Crystal record: Ta7Ru (Im-3m)

This crystal was built from V7Co (Im-3m; itself a constructed crystal) by replacing V by Ta, then replacing Co by Ru.

How was it computed?
The geometry is from r2SCAN (our DFT code, 500 eV cutoff) under symmetry constraints. Values from the hybrid HSE06 (our DFT code), PBEsol (our DFT code) and the machine-learned potential PET-OMat-S follow a separate relaxation.

Computing times, on virtual CPUs of a shared AMD EPYC server
Method | k-points | One run
r2SCAN (our DFT code) | 8×8×8 | 37 s on 1 CPU
r2SCAN (VASP) | 8×8×8 | not given
PBEsol (our DFT code) | 8×8×8 | 20 s on 1 CPU
MS-B86bl (VASP) | 8×8×8 | not given
r2SCAN (our DFT code, second run) | 8×8×8 | 45 s on 2 CPUs
HSE06 (our DFT code) | 7×7×7 | 37 s on 8 CPUs
HSE12s (our DFT code) | 7×7×7 | 46 s on 8 CPUs
PET-OMat-S | n/a | under 1 s on 1 CPU
One run is the wall time to compute the 8-atom cell from scratch, at fixed geometry with those k-points, plus any analysis of its bands, orbitals and charges, which differs between methods.

HSE06 tends to make a metal's bands too wide and its moments too large, so a GGA is often nearer to measurement. The density of states is a broadened average over interpolated bands, and can be 20% or more from the value at the Fermi level itself.

What does the calculation predict?
Property | Method and value
Formation energy (eV/atom) | r2SCAN gives −0.123, HSE06 gives −0.153, PBEsol gives −0.108, PET-OMat-S gives −0.118
Volume per atom (Å³) | r2SCAN gives 17.35, HSE06 gives 17.33, PBEsol gives 16.99, PET-OMat-S gives 17.58
Bulk modulus (GPa) | r2SCAN gives 215, HSE06 gives 216, PBEsol gives 220, PET-OMat-S gives 202
Density of states at E_F (states/eV per atom) | r2SCAN gives 1.06, HSE06 gives 0.93, PBEsol gives 1.10
Shear modulus (GPa) | r2SCAN gives 51, HSE06 gives 49, PBEsol gives 53, PET-OMat-S gives 48
Debye temperature from elasticity (K) | r2SCAN gives 228, HSE06 gives 226, PBEsol gives 233, PET-OMat-S gives 222

It has no band gap in r2SCAN, and the states at the Fermi level are mainly Ta d. It has none in HSE06 or HSE12s either.

What is known of its stability?
At 0 K, PBEsol finds no imaginary vibration at the zone centre.

Where are the atoms?
The crystal is cubic (Im-3m). Its primitive cell in POSCAR format:
Ta7Ru
1.0
-3.2615 3.2615 3.2615
3.2615 -3.2615 3.2615
3.2615 3.2615 -3.2615
Ta Ru
7 1
Direct
0 0.5 0.5
0.5 0 0.5
0.5 0.5 0
0.5 0.5 0.5
0.5 0 0
0 0 0.5
0 0.5 0
0 0 0